Relaxed point defects in Hf2N2Te (C2/c)

Each is one defect in a periodic cell, named by the atoms that it adds and removes. Nearby atoms may have rearranged, and its site needn't be the most stable one. Unless it was free, the lattice is the bulk crystal's, which may come from another functional.

Te in place of one N atom (Hf24N23Te13, charge +1), loosely relaxed in r2SCAN:
60
Lattice="4.4918 -6.1444 7.0163 4.4918 6.1444 7.0163 -8.6295 -6.1444 6.9192" pbc="T T T"
Te -0.508 -0.801 1.729
Hf 1.185 -0.476 4.067
N 2.059 -2.231 4.351
Te -1.483 -3.514 5.211
N 1.704 -0.055 6.136
Hf -4.244 -4.088 6.327
N 1.674 -4.092 6.256
Hf 2.343 -2.081 6.448
Hf 2.245 2.023 6.39
Hf -6.418 -6.167 7.576
Hf 0.119 -4.106 7.641
Hf 0.149 -0.041 7.632
N 0.78 -6.133 7.829
N -5.809 -4.078 7.785
N 0.739 -2.048 7.822
N 0.778 2.059 7.777
Te -2.627 -4.89 8.724
Te 3.951 -2.318 8.68
Te -2.546 -0.838 8.729
Te 4.025 1.42 8.794
Hf -5.096 -8.265 9.74
N 0.639 -8.195 9.659
N -5.898 -6.178 9.68
Hf -5.317 -4.088 9.746
N 0.632 -4.086 9.694
N 0.645 0.021 9.665
Hf 1.235 -6.153 9.886
Hf 1.243 -2.048 9.877
Hf 1.267 2.057 9.862
Hf -0.933 -8.202 11.1
Hf -0.957 -4.078 11.095
Te 5.072 -4.085 11.069
Hf 5.64 -1.534 11.136
Hf -0.921 0.023 11.114
Hf 5.749 2.052 11.157
N -0.341 -6.147 11.268
N -0.309 -2.036 11.291
N -0.252 2.047 11.302
N 6.558 0.193 11.411
Te -3.553 -7.381 12.183
Te -3.698 -3.339 12.184
Te 2.9 -1.291 12.279
Te 2.816 -5.956 12.352
N -0.391 -8.208 13.145
N -0.418 -4.091 13.122
N 6.2 -1.964 13.133
N -0.391 0.008 13.161
Hf 0.189 -6.14 13.294
Hf 0.244 -2.042 13.317
Hf 6.899 0.073 13.495
Hf -1.926 -8.146 14.579
Hf -1.943 -4.096 14.573
Hf 4.654 -2.011 14.608
N -1.309 -6.131 14.781
N -1.276 -2.035 14.773
Te 1.988 -2.912 15.657
N -1.321 -4.091 16.563
N -1.435 -8.114 16.679
Hf -0.628 -6.105 16.765
Te 0.947 -5.294 19.284

Te in place of one N atom (Hf24N23Te13, charge +2, atomic moments summing to 0.6 μB), relaxed in r2SCAN:
60
Lattice="4.4918 -6.1444 7.0163 4.4918 6.1444 7.0163 -8.6295 -6.1444 6.9192" pbc="T T T"
Te -0.482 -0.693 1.666
Hf 1.198 -0.078 4.126
N 1.806 -2.05 4.281
Te -1.545 -0.903 5.248
Te -1.531 -3.669 5.271
N 1.819 0.06 6.128
N 1.741 -4.081 6.164
Hf -4.288 -4.108 6.308
Hf 2.37 -2.028 6.358
Hf 2.406 2.07 6.461
Hf 0.186 0.04 7.547
Hf -6.459 -6.112 7.579
Hf 0.243 -4.091 7.661
N 0.815 -6.151 7.778
N -5.77 -4.07 7.766
N 0.809 -2.001 7.764
N 0.893 2.081 7.831
Te -2.518 -4.836 8.691
Te 4.005 -2.616 8.674
Te -2.573 -0.72 8.714
Te 4.041 1.389 8.772
N 0.66 -8.187 9.627
N 0.608 0.032 9.601
N -5.906 -6.021 9.68
Hf -5.105 -4.083 9.717
N 0.733 -4.071 9.667
Hf -5.214 -8.172 9.796
Hf 1.317 -6.178 9.815
Hf 1.308 -1.977 9.846
Hf 1.282 2.034 9.836
Hf -0.889 -8.167 11.079
Hf -0.83 -4.075 11.119
Hf 5.617 -1.887 11.131
Hf -0.931 0.027 11.079
Hf 5.753 2.07 11.108
N -0.205 -6.129 11.291
N -0.222 -2.021 11.284
N 6.293 0.037 11.3
N -0.263 2.054 11.277
Te 3.857 -4.13 11.937
Te -3.551 -7.375 12.15
Te -3.561 -3.294 12.194
Te 2.839 -0.808 12.257
N -0.39 -8.197 13.141
N 6.24 -2.063 13.105
N -0.464 0.019 13.138
N -0.318 -4.078 13.17
Hf 0.263 -1.969 13.334
Hf 0.231 -6.166 13.362
Hf 6.862 0.026 13.365
Hf -1.938 -8.186 14.589
Hf -1.876 -4.062 14.578
Hf 4.651 -2.062 14.572
N -1.303 -6.145 14.797
N -1.282 -1.99 14.811
Te 1.979 -2.773 15.655
N -1.312 -4.071 16.64
N -1.439 -8.245 16.703
Hf -0.737 -6.149 16.816
Te 0.898 -5.281 19.208

Te in place of one Hf atom (Hf23N24Te13, charge -2), relaxed in r2SCAN:
60
Lattice="4.4918 -6.1444 7.0163 4.4918 6.1444 7.0163 -8.6295 -6.1444 6.9192" pbc="T T T"
Te -0.616 -0.693 1.842
Hf 1.215 -0.017 4.117
N 1.711 2.056 4.323
N 1.79 -2.091 4.372
Te -1.561 -3.398 5.222
N 1.642 -4.103 6.215
N 1.685 -0.011 6.209
Hf 2.278 2.061 6.338
Hf -4.285 -4.084 6.374
Hf 2.298 -2.051 6.39
Hf 0.1 -4.111 7.622
Hf 0.122 -0.005 7.612
N 0.712 -6.156 7.799
N -5.7 -3.937 7.787
N 0.724 -2.05 7.804
N 0.735 2.045 7.805
Te -2.575 -4.88 8.691
Te 3.977 -2.761 8.749
Te -2.596 -0.768 8.726
Te 3.972 1.358 8.738
N 0.601 -8.203 9.665
N 0.64 -4.101 9.654
N 0.635 -0.001 9.668
Hf 1.232 -6.173 9.832
Hf -5.319 -4.179 9.763
Hf 1.262 -2.064 9.838
Hf -5.247 -8.169 9.886
N -5.776 -6.179 9.88
Hf 1.234 2.046 9.866
Hf -0.933 -8.187 11.125
Hf -0.929 -4.095 11.078
Hf 5.648 -2.046 11.136
Hf -0.922 -0.014 11.092
Hf 5.626 2.056 11.158
N -0.315 -6.142 11.273
N -0.269 -2.076 11.258
N -0.305 2.036 11.289
N 6.242 0.014 11.372
Te -3.673 -3.381 12.152
Te 2.935 -1.335 12.237
Te -3.578 -7.363 12.276
Te 2.903 -5.459 12.285
N -0.353 -8.16 13.118
N -0.405 -4.101 13.108
N -0.316 -0.028 13.119
N 6.155 -2.049 13.209
Hf 0.24 -6.134 13.313
Hf 0.303 -2.106 13.315
Hf 6.785 0.018 13.39
Te -2.214 -0.556 13.919
Hf -1.898 -8.183 14.615
Hf -1.936 -4.133 14.6
Hf 4.604 -2.066 14.632
N -1.278 -6.114 14.775
N -1.151 -2.132 14.851
Te 1.923 -2.823 15.728
N -1.5 -4.096 16.625
N -1.462 -8.14 16.675
Hf -0.827 -6.127 16.854
Te 0.733 -5.016 19.019

Te in place of one Hf atom (Hf23N24Te13, charge -4), loosely relaxed in r2SCAN:
60
Lattice="4.4918 -6.1444 7.0163 4.4918 6.1444 7.0163 -8.6295 -6.1444 6.9192" pbc="T T T"
Te -0.686 -0.277 1.897
Hf 1.172 -0.019 4.144
N 1.669 2.056 4.315
N 1.723 -2.083 4.396
Te -1.561 -3.327 5.204
N 1.638 -4.096 6.228
N 1.665 -0.001 6.229
Hf 2.261 2.055 6.334
Hf -4.252 -4.108 6.362
Hf 2.238 -2.037 6.414
Hf 0.063 -4.105 7.617
Hf 0.081 0.025 7.643
N -5.738 -3.978 7.722
N 0.683 -6.143 7.781
N 0.669 -2.031 7.794
N 0.737 2.061 7.803
Te -2.567 -4.912 8.677
Te 3.975 -2.563 8.73
Te -2.617 -0.793 8.706
Te 3.965 1.577 8.736
N 0.628 -4.077 9.623
N 0.61 -8.173 9.654
Hf -5.394 -4.218 9.707
N 0.641 0.028 9.665
Hf 1.183 -6.128 9.825
Hf 1.244 -2.032 9.83
N -5.821 -6.204 9.918
Hf 1.214 2.065 9.875
Hf -5.238 -8.164 9.988
Hf -0.934 -8.172 11.115
Hf -0.927 -4.062 11.089
N -0.252 -2.071 11.212
Hf 5.673 -2.039 11.155
Hf -0.86 0.005 11.231
Hf 5.614 2.056 11.174
N -0.348 -6.111 11.278
N -0.34 2.097 11.261
N 6.237 0.018 11.37
Te -3.72 -3.827 12.017
Te 3.014 -1.359 12.199
Te -3.602 -7.566 12.281
Te 2.873 -5.398 12.332
N 0.17 0.054 12.94
N -0.376 -8.125 13.109
N -0.403 -4.069 13.1
N 6.202 -2.04 13.222
Hf 0.209 -6.1 13.319
Hf 0.318 -1.984 13.303
Hf 6.778 0.03 13.405
Te -2.437 -1.268 13.916
Hf -1.875 -8.186 14.593
Hf -1.858 -4.018 14.622
Hf 4.604 -2.057 14.637
N -1.323 -6.088 14.765
N -0.855 -2.137 14.986
Te 1.979 -2.866 15.711
N -1.45 -8.157 16.659
N -1.495 -4.083 16.683
Hf -0.851 -6.122 16.831
Te 0.773 -5.316 19.048

Te in place of one Hf atom (Hf23N24Te13, charge -6), loosely relaxed in r2SCAN:
60
Lattice="4.4918 -6.1444 7.0163 4.4918 6.1444 7.0163 -8.6295 -6.1444 6.9192" pbc="T T T"
Te -0.607 -0.338 2.013
Hf 1.265 -0.104 4.146
N 1.671 2.019 4.306
N 1.778 -2.15 4.448
Te -1.549 -3.3 5.245
N 1.688 -0.038 6.25
N 1.723 -4.13 6.279
Hf 2.269 2.008 6.339
Hf -4.28 -4.139 6.386
Hf 2.307 -2.074 6.442
Hf 0.161 -4.14 7.645
N -5.742 -3.975 7.745
Hf 0.093 -0.008 7.65
N 0.839 -6.155 7.81
N 0.712 -2.05 7.824
N 0.741 2.051 7.807
Te -2.503 -4.909 8.623
Te -2.625 -0.804 8.707
Te 3.984 -2.605 8.812
Te 3.895 1.533 8.774
N 0.648 -8.179 9.691
Hf -5.408 -4.256 9.726
N 0.675 -4.082 9.666
N 0.585 0.019 9.68
Hf -5.195 -8.337 9.941
Hf 1.246 -6.137 9.876
Hf 1.235 -1.999 9.877
Hf 1.194 2.036 9.878
N -5.727 -6.275 9.968
Hf -0.916 -4.054 11.082
Hf -0.914 -8.171 11.16
Hf 5.727 -2.05 11.173
Hf 5.585 2.037 11.241
N -0.338 -6.115 11.29
N -0.265 -2.057 11.252
Hf -0.999 -0.001 11.286
N -0.322 2.082 11.301
N 6.282 0.009 11.418
Te -3.722 -4.165 11.961
Te 3.037 -1.281 12.221
Te -3.554 -7.473 12.393
Te 2.857 -5.331 12.411
N -0.03 0.011 13.025
N -0.342 -8.127 13.14
N -0.437 -4.04 13.075
N 6.278 -2.064 13.228
Te -3.145 -1.211 13.206
Hf 0.184 -6.059 13.345
Hf 0.296 -1.984 13.385
Hf 6.999 -0.016 13.378
Hf -1.954 -3.868 14.544
Hf -1.855 -8.167 14.608
N -1.347 -6.038 14.741
Hf 4.703 -2.019 14.652
N -0.902 -2.198 14.972
Te 2.066 -2.749 15.661
N -1.723 -4.091 16.61
N -1.415 -8.143 16.683
Hf -0.905 -6.062 16.788
Te 0.722 -4.647 18.6

Te in place of one Hf atom (Hf23N24Te13, charge -1, atomic moments summing to 0.7 μB), loosely relaxed in r2SCAN:
60
Lattice="4.4918 -6.1444 7.0163 4.4918 6.1444 7.0163 -8.6295 -6.1444 6.9192" pbc="T T T"
Te -0.628 -0.773 1.831
Hf 1.196 -0.004 4.122
N 1.754 2.051 4.324
N 1.79 -2.082 4.36
Te -1.557 -3.393 5.221
N 1.658 -4.105 6.201
N 1.684 -0.007 6.196
Hf -4.268 -4.071 6.349
Hf 2.303 -2.05 6.384
Hf 2.293 2.06 6.352
Hf 0.109 -4.11 7.615
Hf 0.12 -0.007 7.603
N 0.721 -6.152 7.798
N -5.738 -3.99 7.768
N 0.734 -2.05 7.802
N 0.741 2.046 7.799
Te -2.585 -4.853 8.701
Te -2.589 -0.751 8.694
Te 3.962 1.31 8.748
Te 3.975 -2.802 8.756
N 0.597 -8.201 9.664
N 0.631 -4.098 9.658
N 0.625 -0.001 9.662
N -5.823 -6.178 9.78
Hf 1.236 -6.168 9.838
Hf -5.298 -4.149 9.772
Hf 1.26 -2.065 9.837
Hf -5.265 -8.191 9.88
Hf 1.24 2.043 9.856
Hf -0.933 -8.191 11.114
Hf -0.928 -4.095 11.087
Hf 5.652 -2.05 11.135
Hf -0.932 -0.004 11.077
Hf 5.629 2.051 11.153
N -0.319 -6.144 11.279
N -0.277 -2.06 11.276
N -0.299 2.033 11.293
N 6.25 0.007 11.354
Te -3.607 -7.398 12.244
Te -3.624 -3.29 12.199
Te 2.935 -1.329 12.235
Te 2.915 -5.439 12.27
N -0.363 -8.177 13.126
N -0.391 -4.101 13.129
N -0.369 -0.038 13.131
N 6.155 -2.05 13.199
Hf 0.238 -6.138 13.317
Hf 0.301 -2.105 13.305
Hf 6.791 0.009 13.386
Te -2.077 -0.308 14.287
Hf -1.92 -8.196 14.603
Hf -1.963 -4.141 14.58
Hf 4.603 -2.065 14.626
N -1.311 -6.128 14.753
N -1.23 -2.103 14.799
Te 1.908 -2.8 15.73
N -1.491 -4.089 16.607
N -1.446 -8.164 16.653
Hf -0.833 -6.131 16.828
Te 0.78 -5.186 19.033

Te in place of one Hf atom (Hf23N24Te13, charge -3, atomic moments summing to 0.7 μB), loosely relaxed in r2SCAN:
60
Lattice="4.4918 -6.1444 7.0163 4.4918 6.1444 7.0163 -8.6295 -6.1444 6.9192" pbc="T T T"
Te -0.668 -0.383 1.896
Hf 1.189 -0.015 4.132
N 1.709 2.049 4.333
N 1.76 -2.088 4.37
Te -1.555 -3.367 5.203
N 1.628 -4.096 6.224
N 1.664 -0.013 6.227
Hf -4.241 -4.113 6.37
Hf 2.262 -2.044 6.396
Hf 2.243 2.04 6.364
Hf 0.075 -4.1 7.626
N -5.736 -3.985 7.731
Hf 0.095 -0.005 7.654
N 0.685 -6.147 7.789
N 0.696 -2.043 7.802
N 0.712 2.05 7.809
Te -2.58 -4.854 8.743
Te 3.992 -2.616 8.729
Te 3.966 1.526 8.748
Te -2.599 -0.754 8.768
N 0.651 -4.093 9.633
N 0.588 -8.185 9.657
Hf -5.363 -4.202 9.697
N 0.664 0.011 9.68
Hf 1.202 -6.15 9.83
Hf 1.28 -2.041 9.842
Hf -5.285 -8.151 9.86
N -5.832 -6.185 9.856
Hf 1.203 2.06 9.883
Hf -0.94 -8.175 11.136
Hf -0.885 -4.079 11.092
Hf 5.682 -2.051 11.168
Hf 5.633 2.048 11.172
N -0.324 -6.13 11.289
N -0.192 -2.098 11.253
Hf -0.834 -0.019 11.256
N -0.338 2.078 11.28
N 6.263 0.005 11.381
Te -3.666 -3.652 12.115
Te 3.018 -1.383 12.21
Te -3.603 -7.438 12.253
Te 2.885 -5.433 12.339
N 0.168 0.025 13.002
N -0.367 -8.14 13.121
N -0.414 -4.106 13.122
N 6.202 -2.047 13.238
Hf 0.238 -6.121 13.319
Hf 0.297 -2.026 13.34
Hf 6.775 0.031 13.42
Te -2.526 -1.02 13.611
Hf -1.885 -8.194 14.598
Hf -1.905 -4.134 14.616
Hf 4.598 -2.056 14.631
N -1.298 -6.123 14.782
N -1.142 -2.15 14.852
Te 1.91 -2.796 15.727
N -1.437 -8.168 16.662
N -1.487 -4.104 16.653
Hf -0.827 -6.139 16.842
Te 0.719 -5.071 19.049

Te in place of one Hf atom (Hf23N24Te13, charge -5, atomic moments summing to 0.6 μB), loosely relaxed in r2SCAN:
60
Lattice="4.4918 -6.1444 7.0163 4.4918 6.1444 7.0163 -8.6295 -6.1444 6.9192" pbc="T T T"
Te -0.545 -0.217 1.936
Hf 1.269 -0.078 4.146
N 1.697 2.036 4.316
N 1.777 -2.132 4.432
Te -1.555 -3.304 5.259
N 1.685 -0.026 6.249
N 1.716 -4.123 6.27
Hf -4.305 -4.143 6.379
Hf 2.298 -2.065 6.435
Hf 2.25 2.02 6.365
Hf 0.158 -4.13 7.646
N -5.766 -3.972 7.747
Hf 0.091 -0.006 7.652
N 0.827 -6.149 7.815
N 0.714 -2.047 7.825
N 0.724 2.054 7.813
Te -2.518 -4.873 8.633
Te -2.622 -0.784 8.701
Te 3.989 -2.55 8.802
Te 3.909 1.556 8.767
N 0.669 -8.174 9.688
Hf -5.394 -4.238 9.712
N 0.693 -4.08 9.667
N 0.592 0.021 9.681
Hf -5.199 -8.307 9.921
Hf 1.28 -6.133 9.871
Hf 1.243 -1.998 9.88
Hf 1.207 2.04 9.883
N -5.705 -6.246 9.976
Hf -0.881 -4.06 11.091
Hf -0.893 -8.166 11.15
Hf 5.716 -2.046 11.171
Hf -0.988 0.002 11.245
Hf 5.595 2.046 11.233
N -0.303 -6.115 11.286
N -0.265 -2.054 11.253
N -0.32 2.083 11.29
N 6.284 0.009 11.411
Te -3.686 -4.274 12.011
Te 3.017 -1.28 12.235
Te -3.559 -7.479 12.358
Te 2.879 -5.351 12.381
N -0.116 0.013 13.032
N -0.349 -8.13 13.142
N -0.416 -4.044 13.093
Te -3.272 -1.487 13.098
N 6.241 -2.059 13.234
Hf 0.201 -6.071 13.349
Hf 0.276 -1.969 13.396
Hf 6.959 -0.013 13.384
Hf -1.862 -8.158 14.617
Hf -1.939 -3.904 14.569
Hf 4.68 -2.014 14.657
N -1.336 -6.051 14.753
N -0.956 -2.171 14.96
Te 2.033 -2.736 15.688
N -1.67 -4.097 16.628
N -1.406 -8.143 16.687
Hf -0.875 -6.067 16.806
Te 0.757 -4.732 18.703

Hf in place of one N atom (Hf25N23Te12, charge +1), loosely relaxed in r2SCAN:
60
Lattice="4.4918 -6.1444 7.0163 4.4918 6.1444 7.0163 -8.6295 -6.1444 6.9192" pbc="T T T"
Hf 1.143 -0.138 4.06
N 1.708 -2.1 4.213
Te -1.562 -3.326 5.151
N 1.654 -4.14 6.101
N 1.632 -0.077 6.08
Hf -4.253 -4.122 6.232
Hf 2.36 1.894 6.176
Hf 2.244 -2.104 6.308
Hf -6.394 -6.178 7.501
Hf 0.126 -4.187 7.548
Hf 0.128 0.004 7.549
N -5.793 -4.139 7.695
N 0.682 -2.095 7.716
N 0.832 -6.305 7.751
N 0.912 2.078 7.767
Hf 2.47 3.924 8.226
Te -2.582 -4.933 8.626
Te -2.61 -0.852 8.629
Te 4.007 -6.062 8.704
Te 3.942 -2.479 8.707
Te 3.964 1.421 8.663
N 0.719 -8.258 9.595
N -5.929 -6.134 9.612
N 0.601 -4.137 9.58
N 0.57 -0.073 9.589
Hf -5.295 -8.245 9.747
Hf -5.218 -4.149 9.691
Hf 1.212 -2.103 9.764
Hf 1.225 -6.143 9.863
Hf 1.235 1.905 9.891
Hf -0.877 -8.257 10.96
Hf -0.95 -4.136 11.067
Hf -0.965 -0.079 11.051
Hf 5.641 2.009 11.062
N -0.32 -6.189 11.247
N -0.301 -2.118 11.244
Hf 5.63 -2.023 11.157
N 6.198 -0.056 11.22
N -0.348 1.965 11.255
Te -3.644 -7.551 12.139
Te -3.611 -3.385 12.142
Te 2.896 -1.206 12.133
Te 2.958 -5.292 12.216
N -0.416 -8.25 13.074
N -0.398 -4.15 13.103
N 6.268 -2.149 13.144
N -0.392 -0.066 13.083
Hf 6.804 -0.005 13.233
Hf 0.222 -6.213 13.282
Hf 0.254 -2.092 13.278
Hf -1.942 -8.255 14.515
Hf -1.926 -4.133 14.529
Hf 4.363 -2.139 14.466
N -1.342 -6.2 14.715
N -1.311 -2.072 14.733
Te 1.864 -2.922 15.712
N -1.471 -8.292 16.62
N -1.411 -4.141 16.593
Hf -0.816 -6.23 16.73
Te 0.884 -5.484 19.102

Hf in place of one N atom (Hf25N23Te12, charge +3, atomic moments summing to 1.6 μB), loosely relaxed in r2SCAN:
60
Lattice="4.4918 -6.1444 7.0163 4.4918 6.1444 7.0163 -8.6295 -6.1444 6.9192" pbc="T T T"
Te -0.518 -0.563 1.735
Hf 1.094 -0.202 4.217
N 1.793 -2.105 4.313
Te -1.541 -3.319 5.257
N 1.718 -4.117 6.205
N 1.69 0.017 6.179
Hf -4.268 -4.112 6.342
Hf 2.282 -2.075 6.397
Hf 2.295 2.018 6.498
Hf -6.387 -6.258 7.478
Hf 0.112 -4.125 7.62
Hf 0.085 -0.022 7.645
N -5.907 -4.116 7.749
N 0.759 -6.167 7.802
N 0.732 -2.052 7.79
N 0.762 2.031 7.84
Te -2.538 -5.042 8.649
Te -2.613 -0.883 8.729
Te 3.915 -1.953 8.752
Te 4 1.694 8.771
Hf 5.481 -4.201 9.237
N 0.645 -8.2 9.676
N -6.062 -5.976 9.668
N 0.606 -4.102 9.658
N 0.608 -0.009 9.667
Hf -5.253 -8.248 9.815
Hf -4.984 -4.117 9.793
Hf 1.247 -6.147 9.878
Hf 1.198 -2.063 9.881
Hf 1.257 2.033 9.91
Hf -0.916 -8.205 11.099
Hf -0.947 -4.117 11.114
Hf -0.937 -0.009 11.11
Hf 5.585 -1.902 11.247
Hf 5.678 2.032 11.186
N -0.274 -6.16 11.308
N -0.31 -2.082 11.313
N 6.268 -0.007 11.343
N -0.286 2.026 11.32
Te -3.612 -7.415 12.178
Te 2.974 -5.296 12.222
Te -3.619 -3.323 12.242
Te 2.907 -1.232 12.287
N -0.36 -8.202 13.146
N -0.357 -0.044 13.136
N -0.382 -4.126 13.156
N 6.175 -2.115 13.19
Hf 0.297 -6.135 13.329
Hf 0.292 -2.085 13.329
Hf 6.796 -0.003 13.424
Hf -1.905 -8.121 14.486
Hf -1.894 -4.12 14.606
Hf 4.59 -2.076 14.669
N -1.28 -6.155 14.809
N -1.254 -2.078 14.824
Te 1.938 -2.941 15.732
N -1.582 -8.39 16.662
N -1.343 -4.129 16.685
Hf -0.789 -6.189 16.834
Te 0.876 -5.418 19.239

Hf in place of one N atom (Hf25N23Te12, charge +5, atomic moments summing to 1.4 μB), loosely relaxed in r2SCAN:
60
Lattice="4.4918 -6.1444 7.0163 4.4918 6.1444 7.0163 -8.6295 -6.1444 6.9192" pbc="T T T"
Te -0.5 -0.578 1.712
Hf 1.024 -0.273 4.226
N 1.879 -2.112 4.26
Te -1.517 -3.239 5.229
N 1.662 0.04 6.148
N 1.74 -4.115 6.198
Hf -4.231 -4.099 6.291
Hf 2.296 -2.072 6.394
Hf 2.323 1.99 6.591
Hf -6.345 -6.22 7.432
Hf 0.111 -4.13 7.614
Hf 0.057 -0.032 7.641
N -5.875 -4.121 7.717
N 0.78 -6.185 7.779
N 0.736 -2.046 7.764
N 0.779 2.017 7.863
Te -2.531 -5.149 8.64
Te 3.899 -1.848 8.749
Te -2.655 -1.012 8.748
Te 4.011 1.711 8.826
Hf 5.41 -4.167 9.172
N 0.59 -4.107 9.641
N 0.645 -8.201 9.667
Hf -4.854 -3.976 9.705
N 0.58 -0.023 9.657
Hf -5.098 -8.504 9.859
Hf 1.256 -6.149 9.873
Hf 1.193 -2.068 9.876
Hf 1.257 2.023 9.922
N -6.239 -5.44 9.978
Hf -0.921 -8.201 11.074
Hf -0.957 -4.124 11.108
Hf -0.955 -0.036 11.09
Hf 5.666 2.037 11.208
N -0.256 -6.157 11.31
N -0.303 -2.101 11.325
Hf 5.475 -1.828 11.262
N 6.245 -0.003 11.347
N -0.288 2.014 11.316
Te -3.59 -7.35 12.161
Te 2.972 -5.231 12.22
Te -3.623 -3.302 12.22
Te 2.864 -1.16 12.285
N -0.353 -8.207 13.121
N 6.154 -2.191 13.132
N -0.365 -0.062 13.116
N -0.408 -4.128 13.178
Hf 0.306 -6.141 13.318
Hf 0.303 -2.09 13.342
Hf 6.802 -0.008 13.421
Hf -1.916 -8.136 14.418
Hf -1.894 -4.144 14.604
Hf 4.586 -2.096 14.663
N -1.303 -6.191 14.822
N -1.214 -2.026 14.953
Te 2 -3.104 15.702
N -1.671 -8.47 16.71
N -1.299 -4.226 16.689
Hf -0.797 -6.268 16.834
Te 0.89 -5.383 19.252

Hf in place of one N atom (Hf25N23Te12, charge +7), loosely relaxed in r2SCAN:
60
Lattice="4.4918 -6.1444 7.0163 4.4918 6.1444 7.0163 -8.6295 -6.1444 6.9192" pbc="T T T"
Te -0.439 -0.823 1.73
N 1.7 1.649 3.849
N 1.88 -2.069 4.229
Hf 0.882 -0.27 4.42
Te -1.505 -3.236 5.243
Hf -4.156 -4.15 6.23
N 1.722 -4.133 6.154
N 1.659 -0.076 6.224
Hf 2.344 -2.128 6.367
Hf 2.304 1.943 6.446
Hf 0.12 -4.158 7.613
Hf 0.095 -0.092 7.696
N 0.832 -6.198 7.78
N 0.802 -2.12 7.803
N 0.801 1.991 7.803
N -6.171 -4.436 8.011
Te -2.658 -5.06 8.697
Te -2.57 -0.929 8.699
Te 4.016 1.625 8.703
Te 3.985 -1.927 8.756
Hf 5.161 -4.394 9.082
N 0.657 -8.232 9.655
N 0.6 -4.162 9.657
N 0.684 -0.056 9.662
Hf -5.087 -8.516 9.831
Hf 1.25 -6.19 9.883
Hf -5.083 -3.885 9.855
Hf 1.242 -2.135 9.892
Hf 1.326 2.02 9.854
Hf -0.885 -0.047 11.006
Hf -0.909 -8.257 11.071
Hf -0.945 -4.135 11.097
Hf 5.646 -1.9 11.225
Hf 5.656 2.022 11.157
N -0.267 -6.218 11.326
N -0.263 -2.114 11.31
N 6.3 -0.015 11.316
N -0.212 1.988 11.283
Te -3.62 -7.258 12.139
Te 2.915 -5.224 12.235
Te -3.577 -3.156 12.266
Te 2.97 -1.195 12.252
N 6.223 -2.165 13.132
N -0.337 -0.068 13.068
N -0.4 -8.332 13.198
N -0.354 -4.126 13.161
Hf 0.301 -6.139 13.307
Hf 0.382 -2.11 13.322
Hf 6.834 -0.007 13.387
Hf -1.965 -0.249 14.15
Hf -1.919 -8.047 14.475
Hf -1.894 -4.116 14.557
Hf 4.638 -2.105 14.634
N -1.299 -6.149 14.761
N -1.202 -2.024 14.9
Te 2.024 -3.021 15.704
N -1.403 -8.221 16.611
N -1.348 -4.192 16.638
Hf -0.708 -6.187 16.806
Te 0.88 -5.199 19.155

Hf in place of one N atom (Hf25N23Te12, charge -1), loosely relaxed in r2SCAN:
60
Lattice="4.4918 -6.1444 7.0163 4.4918 6.1444 7.0163 -8.6295 -6.1444 6.9192" pbc="T T T"
Hf 1.098 -0.16 4.034
N 1.75 -2.12 4.231
Te -1.571 -3.302 5.125
N 1.62 -0.09 6.034
N 1.592 -4.092 6.109
Hf 2.373 1.869 6.097
Hf -4.279 -4.131 6.253
Hf 2.26 -2.094 6.321
Hf -6.431 -6.19 7.501
Hf 0.031 -4.071 7.509
Hf 0.166 0.061 7.539
N 0.447 -6.142 7.659
N -5.822 -4.131 7.684
N 0.717 -2.022 7.729
N 1.021 2.041 7.79
Hf 2.687 3.71 8.263
Te -2.601 -0.788 8.633
Te 3.898 -6.006 8.686
Te -2.654 -4.829 8.668
Te 3.973 -2.529 8.734
Te 4.002 1.173 8.675
N 0.865 -8.295 9.565
N -5.968 -6.168 9.584
Hf 1.189 -6.168 9.645
N 0.566 -4.078 9.558
N 0.545 -0.075 9.616
Hf -5.308 -8.245 9.75
Hf -5.324 -4.145 9.709
Hf 1.224 -2.09 9.759
Hf 1.262 1.86 9.927
Hf -0.79 -8.255 10.927
Hf -0.919 -4.142 11.044
Hf -0.974 -0.08 11.061
Hf 5.634 2.003 11.058
N -0.267 -6.191 11.193
Hf 5.659 -2.017 11.23
N -0.313 -2.107 11.255
N 6.247 -0.045 11.297
N -0.341 1.968 11.264
Te -3.621 -7.578 12.129
Te 2.914 -1.258 12.139
Te 2.95 -5.309 12.218
Te -3.615 -3.43 12.153
N -0.401 -8.241 13.071
N -0.395 -4.159 13.095
N -0.409 -0.063 13.104
Hf 0.24 -6.21 13.238
Hf 0.244 -2.097 13.275
N 6.365 -2.148 13.259
Hf 6.685 -0.014 13.37
Hf -1.932 -8.227 14.517
Hf -1.933 -4.152 14.542
Hf 4.479 -2.097 14.484
N -1.313 -6.195 14.711
N -1.3 -2.087 14.716
Te 1.914 -2.839 15.704
N -1.487 -8.267 16.622
N -1.407 -4.147 16.588
Hf -0.822 -6.226 16.761
Te 0.852 -5.505 19.134
